Relaxed structures from a DFT study of these cases, among others:
- the reaction In* + F* + H2(g) → InH* + HF(g) at a top In atom (originally bonded to 6 F) on InF3(01-12)
- the reaction InH* + 2 F* → In vacancy + InHF2(g) at a top In atom (originally bonded to 6 F) on InF3(01-12)
- the reaction In* + 3 F* → In vacancy + InF3(g) at a top In atom (originally bonded to 6 F) on InF3(01-12)
- the reaction In* + 3 F* + H2(g) → In vacancy + InHF2(g) + HF(g) at a top In atom (originally bonded to 6 F) on InF3(01-12)
- the vacancy left by removing a top In atom (originally bonded to 6 F) and 3 F on InF3(01-12)
- the etch reaction InF3(s) + H2(g) → InHF2(g) + HF(g) of bulk InF3 (R-3c)
- gaseous InHF2
- the reaction In* + F* + SiH4(g) → InH* + SiH3F(g) at a top In atom (originally bonded to 6 F) on InF3(01-12)

They can include metastable forms and reference structures, such as a clean host or a free molecule. Learned potentials proposed many of the starting structures, and made any amorphous part.

A slab (F71HIn24), relaxed in r2SCAN+rVV10 with the first 24 atoms held:
96
Lattice="11.4597 0 0 5.7299 10.2496 0 0 0 30" pbc="T T F"
F 4.925 1.24 6.003
F 10.655 1.24 6.003
F 7.801 6.435 6
F 13.531 6.436 6
F 10.554 8.828 6.565
F 16.284 8.828 6.565
F 7.689 9.105 6.56
F 13.419 9.105 6.56
F 5.389 3.709 6.727
F 11.118 3.709 6.727
F 2.524 3.971 6.723
F 8.254 3.971 6.723
In 0.406 0.037 7.272
In 6.136 0.037 7.272
F 1.966 1.437 7.312
F 7.696 1.437 7.312
In 3.796 2.465 7.317
In 9.526 2.465 7.317
In 6.662 5.218 7.319
In 12.392 5.218 7.319
F 4.825 6.239 7.313
F 10.555 6.239 7.314
In 9 7.645 7.278
In 14.73 7.645 7.277
F 4.716 0.986 8.477
F 10.473 1.013 8.491
F 7.543 6.746 8.454
F 13.292 6.717 8.459
F 9.618 8.434 9.095
F 15.377 8.356 9.124
F 12.465 9.566 9.126
F 3.717 3.328 9.205
F 9.428 3.323 9.202
F 6.604 4.326 9.194
F 12.373 4.276 9.173
F 6.765 9.63 9.171
F 11.563 6.717 10.43
F 3.005 0.849 10.639
F 8.729 0.831 10.629
F 8.759 5.896 10.563
F 14.521 5.885 10.6
F 5.862 6.775 10.565
F 5.953 1.73 10.678
F 11.688 1.718 10.815
In 9.799 7.618 10.987
In 4.093 2.546 11.105
In 9.811 2.533 11.098
In 6.932 5.093 11.123
In 12.675 5.084 11.083
In 15.512 7.634 11.092
In 12.649 10.208 11.109
In 6.961 10.2 11.204
F 13.62 8.408 11.403
F 10.813 4.29 11.514
F 5.097 4.281 11.599
F 8.016 8.46 11.598
F 10.878 9.263 11.639
F 16.599 9.32 11.61
F 2.326 3.448 11.705
F 8.038 3.437 11.663
F 10.17 6.739 12.852
F 4.35 1.795 13.027
F 7.287 5.902 13.033
F 12.948 5.893 13.003
F 4.352 6.779 12.976
F 7.045 0.615 13.085
F 9.895 1.865 13.081
F 1.544 0.543 13.193
F 11.977 3.491 13.687
F 14.713 9.111 13.653
F 6.393 3.49 13.771
F 9.306 9.201 14.15
F 6.017 8.749 14.508
F 3.475 4.047 14.69
In 10.252 7.532 14.712
In 13.044 4.874 14.827
In 15.752 7.709 14.835
In 4.911 2.521 14.892
In 10.529 2.619 14.918
In 7.2 5.049 14.923
F 12.003 8.625 14.943
In 13.455 10.168 14.924
F 9.089 4.134 14.963
In 7.586 10.113 15.157
F 11.382 6.041 15.458
F 5.643 6.288 15.541
F 14.194 6.463 15.493
F 8.513 6.658 15.465
F 11.61 1.039 15.589
F 3.258 1.511 15.576
F 8.871 1.515 15.587
F 6.112 0.999 15.66
F 11.943 3.667 16.168
F 6.087 3.767 16.201
F 14.718 9.007 16.164
H 7.945 9.315 16.632

A slab (F71HIn24), relaxed in r2SCAN+rVV10 with the first 24 atoms held:
96
Lattice="11.4597 0 0 5.7299 10.2496 0 0 0 30" pbc="T T F"
F 4.925 1.24 6.003
F 10.655 1.24 6.003
F 7.801 6.435 6
F 13.531 6.436 6
F 10.554 8.828 6.565
F 16.284 8.828 6.565
F 7.689 9.105 6.56
F 13.419 9.105 6.56
F 5.389 3.709 6.727
F 11.118 3.709 6.727
F 2.524 3.971 6.723
F 8.254 3.971 6.723
In 0.406 0.037 7.272
In 6.136 0.037 7.272
F 1.966 1.437 7.312
F 7.696 1.437 7.312
In 3.796 2.465 7.317
In 9.526 2.465 7.317
In 6.662 5.218 7.319
In 12.392 5.218 7.319
F 4.825 6.239 7.313
F 10.555 6.239 7.314
In 9 7.645 7.278
In 14.73 7.645 7.277
F 4.734 1.001 8.486
F 10.461 1.001 8.484
F 7.555 6.723 8.462
F 13.293 6.714 8.464
F 9.635 8.364 9.121
F 15.361 8.371 9.123
F 12.509 9.58 9.114
F 3.71 3.341 9.196
F 9.438 3.33 9.205
F 6.621 4.297 9.184
F 12.344 4.292 9.183
F 6.764 9.626 9.153
F 5.825 6.742 10.504
F 11.563 6.735 10.505
F 3.015 0.856 10.621
F 8.742 0.853 10.625
F 8.792 5.879 10.606
F 14.513 5.888 10.614
F 5.963 1.752 10.717
F 11.679 1.745 10.755
In 4.097 2.557 11.091
In 9.81 2.557 11.11
In 6.939 5.099 11.094
In 12.667 5.086 11.095
In 9.789 7.626 11.081
In 15.512 7.632 11.08
In 12.672 10.219 11.097
In 6.949 10.219 11.157
F 7.907 8.4 11.444
F 13.645 8.433 11.464
F 10.874 9.325 11.539
F 5.089 4.298 11.569
F 10.822 4.287 11.593
F 16.59 9.324 11.594
F 2.308 3.427 11.675
F 8.035 3.443 11.694
H 1.437 0.499 12.98
F 7.232 5.9 13.009
F 12.969 5.88 13.008
F 10.148 6.831 12.982
F 4.4 6.856 12.99
F 7.07 0.617 13.08
F 4.206 1.835 13.059
F 9.984 1.817 13.07
F 9.214 9.2 13.597
F 6.272 3.488 13.735
F 14.815 9.2 13.705
F 12.048 3.451 13.75
F 6.147 8.756 14.741
In 7.703 10.192 14.683
In 4.835 2.554 14.918
In 10.551 2.579 14.926
F 3.294 3.977 14.904
F 9 3.969 14.859
In 7.163 4.993 14.88
In 12.911 4.985 14.883
In 10.034 7.734 14.851
In 15.778 7.744 14.865
F 11.868 8.762 14.917
In 13.428 10.161 14.934
F 11.873 1.083 15.5
F 3.259 1.362 15.547
F 5.589 6.248 15.492
F 11.308 6.225 15.456
F 8.463 6.478 15.474
F 14.174 6.511 15.46
F 6.144 1.099 15.642
F 8.999 1.387 15.632
F 8.821 8.99 16.044
F 6.031 3.771 16.197
F 11.757 3.771 16.204
F 14.669 8.975 16.191

A slab (F71HIn24), relaxed in r2SCAN+rVV10 with the first 24 atoms held:
96
Lattice="11.4597 0 0 5.7299 10.2496 0 0 0 30" pbc="T T F"
F 4.925 1.24 6.003
F 10.655 1.24 6.003
F 7.801 6.435 6
F 13.531 6.436 6
F 10.554 8.828 6.565
F 16.284 8.828 6.565
F 7.689 9.105 6.56
F 13.419 9.105 6.56
F 5.389 3.709 6.727
F 11.118 3.709 6.727
F 2.524 3.971 6.723
F 8.254 3.971 6.723
In 0.406 0.037 7.272
In 6.136 0.037 7.272
F 1.966 1.437 7.312
F 7.696 1.437 7.312
In 3.796 2.465 7.317
In 9.526 2.465 7.317
In 6.662 5.218 7.319
In 12.392 5.218 7.319
F 4.825 6.239 7.313
F 10.555 6.239 7.314
In 9 7.645 7.278
In 14.73 7.645 7.277
F 4.729 0.992 8.484
F 10.461 0.994 8.483
F 7.56 6.717 8.463
F 13.286 6.721 8.463
F 9.625 8.367 9.129
F 15.361 8.369 9.124
F 6.771 9.579 9.12
F 12.509 9.582 9.118
F 3.712 3.323 9.208
F 9.445 3.331 9.204
F 6.621 4.306 9.19
F 12.344 4.307 9.188
F 5.835 6.753 10.517
F 11.559 6.758 10.532
F 3.01 0.858 10.636
F 8.742 0.868 10.615
F 8.786 5.905 10.628
F 14.514 5.9 10.615
F 5.947 1.754 10.729
F 11.681 1.755 10.719
In 4.085 2.559 11.122
In 9.818 2.563 11.115
In 6.939 5.102 11.105
In 12.666 5.104 11.1
In 15.518 7.64 11.084
In 9.781 7.651 11.097
In 6.933 10.225 11.097
In 12.677 10.229 11.095
F 7.905 8.438 11.478
F 13.658 8.45 11.481
F 5.091 4.3 11.584
F 10.819 4.303 11.586
F 10.878 9.342 11.553
F 16.592 9.339 11.574
F 2.304 3.446 11.68
F 8.037 3.445 11.689
F 7.263 5.89 13.024
F 12.99 5.896 13.014
F 4.429 6.865 12.992
F 10.132 6.891 13.018
F 1.354 0.609 13.082
F 7.112 0.623 13.076
F 9.973 1.829 13.075
F 4.218 1.861 13.099
F 9.206 9.284 13.629
F 12.042 3.486 13.739
F 14.882 9.205 13.716
F 6.299 3.484 13.755
In 10.618 2.54 14.923
F 9.044 3.939 14.9
In 7.217 4.973 14.894
In 12.914 4.995 14.888
In 4.341 7.726 14.878
In 10.04 7.788 14.885
F 6.168 8.761 14.899
F 11.909 8.78 14.901
In 7.771 10.126 14.896
In 13.477 10.165 14.926
In 4.866 2.558 14.951
F 3.266 3.916 14.965
F 5.614 6.22 15.471
F 11.324 6.257 15.451
F 8.463 6.491 15.52
F 14.213 6.483 15.473
F 11.983 1.111 15.623
F 9.088 1.344 15.649
F 6.219 1.12 15.65
F 3.393 1.282 15.686
H 8.924 8.908 15.989
F 6.066 3.769 16.222
F 11.771 3.782 16.206
F 14.671 8.946 16.197

A slab (F71HIn24), relaxed in r2SCAN+rVV10 with the first 24 atoms held:
96
Lattice="11.4597 0 0 5.7299 10.2496 0 0 0 30" pbc="T T F"
F 4.925 1.24 6.003
F 10.655 1.24 6.003
F 7.801 6.435 6
F 13.531 6.436 6
F 10.554 8.828 6.565
F 16.284 8.828 6.565
F 7.689 9.105 6.56
F 13.419 9.105 6.56
F 5.389 3.709 6.727
F 11.118 3.709 6.727
F 2.524 3.971 6.723
F 8.254 3.971 6.723
In 0.406 0.037 7.272
In 6.136 0.037 7.272
F 1.966 1.437 7.312
F 7.696 1.437 7.312
In 3.796 2.465 7.317
In 9.526 2.465 7.317
In 6.662 5.218 7.319
In 12.392 5.218 7.319
F 4.825 6.239 7.313
F 10.555 6.239 7.314
In 9 7.645 7.278
In 14.73 7.645 7.277
F 13.258 6.753 8.446
F 4.683 0.95 8.467
F 10.565 1.072 8.524
F 7.544 6.736 8.451
F 15.376 8.348 9.144
F 9.579 8.393 9.143
F 6.765 9.48 9.079
F 12.474 9.584 9.124
F 3.697 3.274 9.229
F 9.41 3.348 9.174
F 12.393 4.315 9.188
F 6.593 4.356 9.206
F 8.717 0.877 10.515
F 11.572 6.794 10.543
F 14.504 5.912 10.582
F 8.738 5.99 10.629
F 5.866 6.845 10.578
F 2.928 0.882 10.73
F 5.914 1.769 10.683
F 11.697 1.711 10.894
In 6.899 10.153 11.005
In 6.925 0.01 11.098
In 9.779 2.565 11.073
In 6.914 5.137 11.136
In 12.66 5.118 11.121
In 15.492 7.635 11.14
In 9.801 7.68 11.105
In 4.078 2.58 11.175
F 10.759 4.343 11.379
F 13.64 8.478 11.445
F 8 3.45 11.635
F 5.053 4.35 11.566
F 7.98 8.566 11.649
F 10.832 9.409 11.588
F 16.603 9.359 11.631
F 2.287 3.457 11.719
F 7.191 0.666 13.039
F 9.902 1.811 12.988
F 7.307 5.866 13.039
F 13.062 5.962 12.984
F 4.457 6.852 13.01
F 4.267 1.795 13.089
F 10.099 7.047 13.051
F 11.793 3.764 13.586
F 6.261 3.5 13.742
F 14.867 9.116 13.701
F 8.683 9.253 14.276
F 0.778 1.15 14.669
F 11.892 8.786 14.7
In 10.667 2.493 14.808
F 3.261 3.88 14.763
In 12.939 4.975 14.841
F 9.042 3.853 14.907
In 7.242 4.936 14.916
In 4.34 7.686 14.943
In 13.496 10.13 14.897
In 4.874 2.528 14.969
In 10.065 7.779 14.994
F 6.035 8.782 15.183
F 5.605 6.132 15.441
F 11.358 6.202 15.448
F 14.245 6.403 15.518
F 8.476 6.471 15.516
F 6.303 1.122 15.609
F 9.25 1.214 15.588
F 3.497 1.356 15.888
In 7.707 10.054 15.946
F 11.921 3.595 16.105
F 6.102 3.723 16.231
F 14.559 8.88 16.202
F 9.456 8.785 16.65
H 1.268 0.072 17.464
